Relaxed structures from a DFT study of O on C's site at the Si core of the 30° Shockley partial in SiC (F-43m)

They can include metastable forms and reference structures, such as a clean host or a free molecule. Learned potentials proposed many of the starting structures, and made any amorphous part.

The defect in the dipole's cell (C287OSi288, charge +2), relaxed in r2SCAN:
576
Lattice="16.4965 -15.1155 0.7512 15.6266 15.1155 -0.6638 0 0 12.3218" pbc="T T T"
C 9.612 7.221 -0.258
Si 20.339 5.348 -0.175
C 20.322 7.224 -0.176
Si 11.412 7.841 -0.175
Si 22.091 7.861 -0.231
Si 13.27 2.823 -0.093
C 13.222 4.71 -0.14
C 18.571 4.714 -0.13
Si 15.003 5.337 -0.122
C 14.986 7.224 -0.128
Si 16.768 7.851 -0.127
C 11.431 9.739 -0.147
C 16.771 9.737 -0.099
Si 13.231 10.365 -0.094
Si 18.55 10.362 -0.122
C 18.569 12.247 -0.068
Si 11.665 0.298 0.038
C 13.279 12.258 -0.018
Si 15.079 12.899 -0.009
C 9.973 -0.364 0.114
Si 9.986 -2.253 0.227
Si 20.639 -2.188 0.166
C 22.524 -5.337 0.324
C 24.335 -2.77 0.346
Si 8.252 -4.816 0.365
Si 24.317 -4.702 0.418
C 8.272 -2.995 0.359
C 6.463 -5.392 0.452
Si 4.707 -2.235 0.548
Si 26.169 -2.172 0.688
C 4.735 -0.338 0.659
Si 3.049 0.318 0.746
C 31.683 -0.321 0.846
Si 29.933 0.321 0.901
C 3.236 2.21 0.915
C 26.306 -0.289 0.957
Si 5.058 2.817 0.976
Si 26.525 2.899 1.134
C 5.098 4.713 1.06
C 24.753 2.347 1.247
C 26.546 4.765 1.165
Si 6.903 5.311 1.194
C 7.367 -0.503 1.259
C 8.784 2.144 1.318
C 10.525 4.699 1.334
Si 22.995 5.39 1.278
C 22.984 7.254 1.29
Si 8.71 7.861 1.254
C 19.516 2.204 1.449
Si 10.564 2.805 1.386
Si 21.27 2.843 1.381
C 15.902 4.711 1.424
C 21.238 4.723 1.352
Si 12.315 5.329 1.386
Si 17.675 5.342 1.411
C 12.306 7.222 1.376
C 17.657 7.224 1.406
Si 14.096 7.848 1.412
Si 19.432 7.852 1.376
C 14.107 9.74 1.444
C 19.43 9.731 1.399
C 23.094 -0.315 1.47
Si 19.593 0.324 1.53
C 14.178 2.195 1.469
Si 15.947 2.827 1.467
Si 15.896 10.368 1.454
C 15.936 12.259 1.518
Si 17.724 12.894 1.501
C 12.522 -0.325 1.616
C 17.843 -0.318 1.569
Si 9 0.266 1.57
Si 14.274 0.31 1.577
Si 24.732 0.533 1.583
C 14.401 -12.902 1.692
Si 16.187 -12.271 1.672
C 16.231 -10.382 1.731
Si 18.018 -9.756 1.743
Si 16.217 -4.72 1.735
C 16.174 -2.834 1.679
Si 12.605 -2.21 1.702
Si 17.938 -2.201 1.669
Si 12.692 -9.735 1.778
C 12.691 -7.856 1.795
C 18.032 -7.864 1.765
Si 14.465 -7.231 1.764
Si 19.817 -7.243 1.802
C 14.447 -5.347 1.75
C 19.812 -5.347 1.78
Si 10.887 -4.734 1.814
Si 21.593 -4.718 1.832
C 10.854 -2.853 1.778
C 21.559 -2.825 1.751
Si 7.358 -2.304 1.84
Si 23.329 -2.157 1.786
C 23.416 -7.888 1.925
Si 9.136 -7.246 1.894
C 9.124 -5.38 1.907
C 25.224 -5.335 1.982
Si 5.576 -4.763 2.008
C 5.589 -2.892 2.038
Si 27.033 -4.733 2.131
Si 5.798 0.271 2.115
C 27.07 -2.838 2.211
Si 28.894 -2.214 2.277
C 2.189 -0.326 2.279
Si 0.445 0.316 2.329
C 29.031 -0.322 2.419
Si 27.304 0.329 2.507
C 5.989 2.153 2.506
C 27.378 2.225 2.643
Si 25.662 5.39 2.728
Si 7.816 2.74 2.782
Si 23.89 2.956 2.813
C 7.813 4.663 2.77
C 23.877 4.802 2.808
Si 9.606 5.315 2.847
C 9.608 7.228 2.82
Si 22.095 7.869 2.847
C 22.162 2.229 2.922
C 13.219 4.706 2.942
C 18.573 4.717 2.947
Si 20.341 5.353 2.901
C 20.324 7.23 2.902
Si 11.406 7.85 2.903
C 11.419 9.751 2.931
Si 22.212 0.346 3.007
C 11.481 2.184 2.967
C 16.854 2.199 3.015
Si 13.264 2.818 2.99
Si 18.612 2.837 2.984
Si 15.002 5.335 2.959
C 14.987 7.223 2.953
Si 16.77 7.852 2.954
C 16.777 9.74 2.981
Si 13.22 10.37 2.986
Si 18.56 10.367 2.959
C 18.6 12.258 3.011
C 15.188 -0.321 3.12
C 20.481 -0.306 3.097
Si 11.582 0.301 3.132
Si 16.936 0.315 3.095
C 13.257 12.263 3.061
Si 15.061 12.898 3.072
C 17.059 -12.904 3.202
Si 18.857 -12.276 3.214
C 13.509 -2.841 3.24
C 18.847 -2.831 3.237
Si 15.265 -2.205 3.207
Si 20.608 -2.187 3.235
C 9.789 -0.343 3.215
Si 13.532 -12.262 3.252
C 13.568 -10.375 3.302
C 18.905 -10.384 3.284
Si 20.701 -9.767 3.34
Si 15.348 -9.748 3.28
C 15.355 -7.861 3.301
Si 11.803 -7.234 3.348
Si 17.134 -7.236 3.301
C 11.786 -5.358 3.339
C 17.12 -5.347 3.285
Si 13.551 -4.723 3.291
Si 18.895 -4.721 3.299
Si 9.943 -2.22 3.312
C 10.033 -7.865 3.407
C 20.721 -7.865 3.356
Si 22.514 -7.246 3.435
C 22.521 -5.329 3.401
C 24.336 -2.754 3.409
C 6.456 -5.374 3.532
Si 8.218 -4.735 3.451
Si 24.315 -4.688 3.48
C 8.179 -2.818 3.451
Si 4.769 -2.243 3.625
Si 26.187 -2.18 3.748
C 4.947 -0.349 3.715
Si 3.148 0.303 3.808
C 31.656 -0.322 3.933
Si 24.776 0.538 3.941
C 26.416 -0.316 4.047
Si 29.913 0.321 3.989
C 3.26 2.198 3.989
Si 5.073 2.807 4.049
C 5.104 4.709 4.133
Si 26.539 2.909 4.216
C 26.551 4.772 4.247
C 24.779 2.345 4.331
Si 6.905 5.312 4.269
Si 8.706 7.868 4.33
C 8.75 2.127 4.417
C 10.517 4.695 4.417
C 21.232 4.737 4.433
Si 22.992 5.399 4.365
C 22.983 7.26 4.371
C 14.182 2.194 4.547
C 19.507 2.212 4.53
Si 10.55 2.793 4.473
Si 15.95 2.826 4.546
Si 21.257 2.866 4.459
C 15.904 4.71 4.505
Si 12.311 5.327 4.466
Si 17.677 5.34 4.491
C 12.302 7.223 4.454
C 17.658 7.222 4.487
Si 14.094 7.848 4.491
Si 19.433 7.849 4.457
C 14.104 9.74 4.521
C 19.429 9.727 4.483
Si 15.895 10.368 4.531
C 23.184 -0.257 4.566
Si 14.28 0.309 4.639
Si 19.569 0.335 4.611
C 15.931 12.259 4.591
Si 17.724 12.896 4.572
Si 17.917 -2.198 4.745
C 12.531 -0.328 4.664
C 17.829 -0.316 4.654
C 14.394 -12.901 4.774
Si 16.182 -12.269 4.753
C 16.229 -10.38 4.812
Si 18.016 -9.753 4.823
C 18.032 -7.86 4.845
Si 14.465 -7.23 4.846
C 14.446 -5.347 4.834
Si 16.215 -4.72 4.817
C 10.855 -2.858 4.834
C 16.163 -2.835 4.763
C 21.555 -2.805 4.823
Si 12.607 -2.213 4.77
Si 23.32 -2.113 4.799
Si 8.927 0.259 4.822
Si 12.696 -9.731 4.859
C 12.693 -7.854 4.878
Si 19.818 -7.239 4.881
C 19.812 -5.34 4.86
Si 10.888 -4.737 4.881
Si 21.594 -4.71 4.903
C 23.416 -7.886 5.002
Si 9.137 -7.247 4.955
C 9.126 -5.383 4.953
C 25.215 -5.325 5.065
Si 5.574 -4.769 5.1
Si 7.337 -2.297 5.102
Si 27.024 -4.728 5.213
C 5.577 -2.902 5.151
C 27.05 -2.832 5.308
C 2.202 -0.323 5.323
Si 28.878 -2.206 5.362
Si 0.453 0.316 5.385
Si 5.72 0.289 5.368
C 29.005 -0.314 5.52
Si 27.258 0.345 5.596
C 5.956 2.178 5.605
C 7.34 -0.49 5.682
C 27.377 2.232 5.728
Si 25.658 5.394 5.807
Si 7.797 2.755 5.873
Si 23.895 2.923 5.877
C 7.807 4.674 5.851
C 23.881 4.785 5.883
Si 9.604 5.318 5.928
C 9.606 7.238 5.9
Si 22.092 7.862 5.93
Si 22.221 0.4 6.036
C 11.499 2.185 6.044
C 22.152 2.253 5.992
C 13.223 4.71 6.02
C 18.572 4.716 6.031
Si 15.004 5.336 6.039
Si 20.339 5.351 5.987
C 14.987 7.223 6.032
C 20.322 7.226 5.986
Si 16.769 7.85 6.033
Si 11.408 7.85 5.982
C 11.42 9.751 6.009
Si 18.551 10.361 6.039
C 16.852 2.198 6.099
Si 13.271 2.823 6.068
Si 18.611 2.837 6.07
C 16.772 9.736 6.061
Si 13.223 10.368 6.064
C 18.569 12.246 6.092
C 13.256 12.261 6.139
C 15.172 -0.319 6.206
C 20.488 -0.289 6.156
Si 11.666 0.299 6.199
Si 16.927 0.315 6.181
Si 15.069 12.9 6.151
C 17.062 -12.904 6.276
Si 13.531 -12.262 6.335
Si 18.861 -12.277 6.288
C 13.499 -2.836 6.324
C 18.829 -2.831 6.311
Si 15.259 -2.203 6.292
Si 20.561 -2.166 6.274
C 9.974 -0.363 6.275
C 13.568 -10.375 6.384
C 18.907 -10.384 6.359
Si 20.703 -9.771 6.416
Si 15.348 -9.748 6.362
C 15.357 -7.861 6.382
C 20.722 -7.867 6.435
Si 11.799 -7.229 6.429
Si 17.135 -7.236 6.382
C 11.777 -5.35 6.421
C 17.121 -5.346 6.367
Si 13.546 -4.72 6.373
Si 18.895 -4.722 6.379
Si 9.987 -2.253 6.388
C 10.024 -7.851 6.488
Si 22.512 -7.251 6.511
C 22.517 -5.33 6.48
Si 8.253 -4.815 6.526
C 8.273 -2.995 6.521
C 24.327 -2.767 6.519
C 6.463 -5.391 6.613
Si 24.302 -4.695 6.563
Si 4.707 -2.235 6.709
Si 26.152 -2.155 6.834
C 4.735 -0.337 6.82
Si 3.049 0.318 6.906
C 31.683 -0.321 7.007
C 26.304 -0.282 7.11
Si 29.934 0.322 7.056
C 3.237 2.211 7.076
Si 5.059 2.818 7.136
C 5.099 4.715 7.221
Si 26.527 2.902 7.29
C 26.546 4.766 7.327
C 7.368 -0.502 7.419
C 24.75 2.355 7.402
Si 6.904 5.311 7.353
Si 22.995 5.394 7.442
Si 8.708 7.859 7.417
C 8.784 2.145 7.478
Si 10.565 2.805 7.545
C 10.525 4.701 7.492
C 21.236 4.731 7.52
Si 12.315 5.33 7.544
C 12.305 7.224 7.532
C 22.984 7.256 7.453
Si 19.433 7.851 7.538
Si 23.077 -2.029 7.558
C 23.067 -0.247 7.595
C 14.179 2.195 7.631
C 19.514 2.209 7.615
Si 15.948 2.827 7.629
Si 21.265 2.856 7.55
C 15.903 4.711 7.586
Si 17.676 5.341 7.573
C 17.658 7.223 7.568
Si 14.096 7.849 7.57
C 14.106 9.741 7.6
C 19.431 9.73 7.561
Si 15.897 10.368 7.612
C 17.842 -0.316 7.735
Si 9 0.266 7.731
Si 14.275 0.31 7.739
Si 19.585 0.333 7.696
Si 24.739 0.548 7.717
C 15.933 12.259 7.675
Si 17.723 12.895 7.659
Si 16.188 -12.27 7.833
C 16.17 -2.833 7.846
Si 17.929 -2.197 7.84
C 12.523 -0.325 7.778
C 14.401 -12.902 7.853
C 16.232 -10.381 7.892
Si 18.019 -9.755 7.904
Si 12.693 -9.734 7.938
C 18.034 -7.862 7.926
Si 14.465 -7.231 7.925
C 14.447 -5.347 7.912
C 19.816 -5.342 7.943
Si 16.217 -4.719 7.898
C 10.854 -2.853 7.94
C 21.498 -2.821 7.89
Si 12.607 -2.21 7.865
C 12.692 -7.856 7.957
Si 19.819 -7.241 7.961
Si 10.887 -4.734 7.976
Si 21.595 -4.723 7.98
Si 7.359 -2.304 8.001
C 23.417 -7.881 8.084
Si 9.136 -7.245 8.055
C 9.125 -5.379 8.069
C 25.216 -5.3 8.156
Si 5.577 -4.763 8.169
C 5.589 -2.892 8.198
Si 27.037 -4.736 8.292
Si 5.798 0.271 8.275
C 27.026 -2.838 8.386
Si 28.896 -2.209 8.441
C 2.189 -0.326 8.439
Si 0.446 0.317 8.49
C 29.03 -0.322 8.578
Si 27.305 0.326 8.654
C 5.989 2.154 8.667
C 27.374 2.218 8.804
Si 7.816 2.739 8.943
C 7.813 4.663 8.93
Si 25.663 5.389 8.889
Si 23.891 2.955 8.975
C 23.878 4.799 8.97
Si 9.608 5.31 9.006
C 9.61 7.226 8.979
Si 22.094 7.869 9.01
C 11.481 2.183 9.127
C 22.167 2.219 9.089
C 13.219 4.706 9.101
C 18.574 4.716 9.112
Si 15.002 5.335 9.119
Si 20.341 5.353 9.069
C 14.987 7.223 9.112
C 20.324 7.23 9.067
Si 11.411 7.844 9.061
Si 16.77 7.852 9.114
C 11.425 9.748 9.088
C 16.778 9.74 9.14
Si 13.228 10.367 9.145
Si 18.56 10.367 9.119
Si 22.21 0.337 9.185
C 16.855 2.199 9.179
Si 13.264 2.817 9.15
Si 18.613 2.837 9.153
C 13.261 12.262 9.22
C 18.6 12.258 9.17
Si 15.067 12.899 9.23
C 15.19 -0.32 9.284
C 20.486 -0.307 9.263
Si 11.582 0.301 9.292
Si 16.938 0.316 9.263
C 17.06 -12.903 9.363
Si 13.532 -12.264 9.412
Si 18.858 -12.275 9.375
C 18.908 -10.38 9.445
Si 15.348 -9.749 9.441
C 17.124 -5.345 9.447
C 13.51 -2.84 9.404
C 18.858 -2.83 9.405
Si 15.267 -2.204 9.374
Si 20.614 -2.177 9.419
C 9.789 -0.344 9.376
C 13.567 -10.377 9.463
Si 20.704 -9.765 9.501
C 15.356 -7.86 9.462
C 20.728 -7.856 9.518
Si 11.803 -7.234 9.509
Si 17.136 -7.235 9.463
C 11.786 -5.358 9.501
Si 13.551 -4.723 9.453
Si 18.9 -4.72 9.465
Si 9.943 -2.22 9.473
C 10.033 -7.866 9.568
Si 22.523 -7.251 9.598
C 22.544 -5.297 9.567
Si 8.218 -4.735 9.613
C 8.179 -2.818 9.612
C 6.455 -5.374 9.694
Si 24.349 -4.781 9.695
Si 4.769 -2.243 9.785
O 24.502 -2.893 9.875
C 4.947 -0.349 9.876
Si 26.31 -2.192 9.976
Si 3.148 0.303 9.968
C 31.655 -0.322 10.093
Si 24.774 0.528 10.092
C 3.26 2.199 10.149
C 26.407 -0.344 10.2
Si 29.913 0.322 10.151
Si 5.073 2.806 10.21
C 5.104 4.709 10.294
Si 26.54 2.904 10.378
C 26.55 4.767 10.408
Si 6.906 5.308 10.431
C 24.782 2.33 10.491
Si 22.992 5.393 10.529
C 22.983 7.256 10.533
Si 8.717 7.84 10.503
C 8.749 2.125 10.578
Si 10.551 2.791 10.633
Si 21.265 2.848 10.632
C 10.517 4.691 10.576
C 21.235 4.726 10.598
Si 12.311 5.324 10.626
C 12.303 7.22 10.613
C 17.657 7.223 10.648
Si 19.431 7.85 10.619
C 19.428 9.728 10.645
C 23.227 -0.333 10.705
C 14.181 2.195 10.708
C 19.512 2.205 10.695
Si 15.948 2.827 10.708
C 15.903 4.711 10.666
Si 17.675 5.341 10.653
Si 14.096 7.846 10.651
C 14.108 9.739 10.68
Si 15.898 10.368 10.691
C 15.936 12.259 10.75
Si 17.727 12.896 10.731
C 12.53 -0.328 10.825
C 17.837 -0.317 10.819
Si 14.279 0.309 10.801
Si 19.581 0.326 10.79
C 14.394 -12.902 10.935
Si 16.183 -12.269 10.914
C 16.173 -2.834 10.927
Si 12.606 -2.213 10.932
Si 17.934 -2.2 10.921
C 16.23 -10.379 10.972
Si 18.017 -9.752 10.985
Si 12.695 -9.733 11.02
C 12.693 -7.855 11.039
C 18.035 -7.859 11.006
Si 14.466 -7.23 11.007
Si 19.821 -7.238 11.046
C 14.447 -5.347 10.995
C 19.822 -5.34 11.021
Si 10.888 -4.738 11.042
Si 16.218 -4.719 10.98
C 10.855 -2.859 10.995
C 21.619 -2.818 10.974
Si 8.927 0.258 10.983
Si 9.136 -7.249 11.116
C 9.125 -5.384 11.114
Si 21.604 -4.715 11.084
Si 23.388 -2.161 11.096
C 23.419 -7.888 11.165
C 25.235 -5.352 11.241
Si 5.573 -4.768 11.261
C 5.576 -2.901 11.311
Si 7.336 -2.298 11.263
Si 27.051 -4.752 11.385
C 27.094 -2.854 11.492
Si 28.913 -2.209 11.537
C 2.202 -0.323 11.483
Si 0.453 0.317 11.546
Si 5.72 0.289 11.529
C 29.003 -0.317 11.681
C 7.339 -0.49 11.842
Si 27.253 0.34 11.775
C 5.955 2.177 11.765
C 27.375 2.226 11.888
Si 7.796 2.753 12.034
Si 23.899 2.906 12.045
C 7.807 4.67 12.013
C 23.882 4.773 12.043
Si 25.657 5.389 11.969
Si 9.606 5.31 12.091
Si 22.261 0.327 12.242
C 11.498 2.185 12.206
C 22.169 2.206 12.152
Si 18.612 2.834 12.231
C 20.509 -0.311 12.321
Si 16.929 0.314 12.343
C 16.851 2.198 12.259
C 17.062 -12.904 12.437
Si 18.861 -12.277 12.449
C 15.172 -0.319 12.366
Si 13.531 -12.264 12.497
C 13.567 -10.377 12.544
C 18.907 -10.384 12.52
Si 15.348 -9.749 12.523
C 15.357 -7.861 12.542
Si 17.136 -7.235 12.543
C 17.125 -5.346 12.526
Si 13.546 -4.72 12.533
Si 18.902 -4.721 12.544
C 13.5 -2.836 12.484
C 18.869 -2.832 12.473
Si 15.26 -2.204 12.452
Si 20.703 -9.772 12.578
C 10.024 -7.855 12.649
C 20.723 -7.869 12.597
Si 11.798 -7.231 12.59
C 11.777 -5.352 12.582
Si 22.515 -7.253 12.68
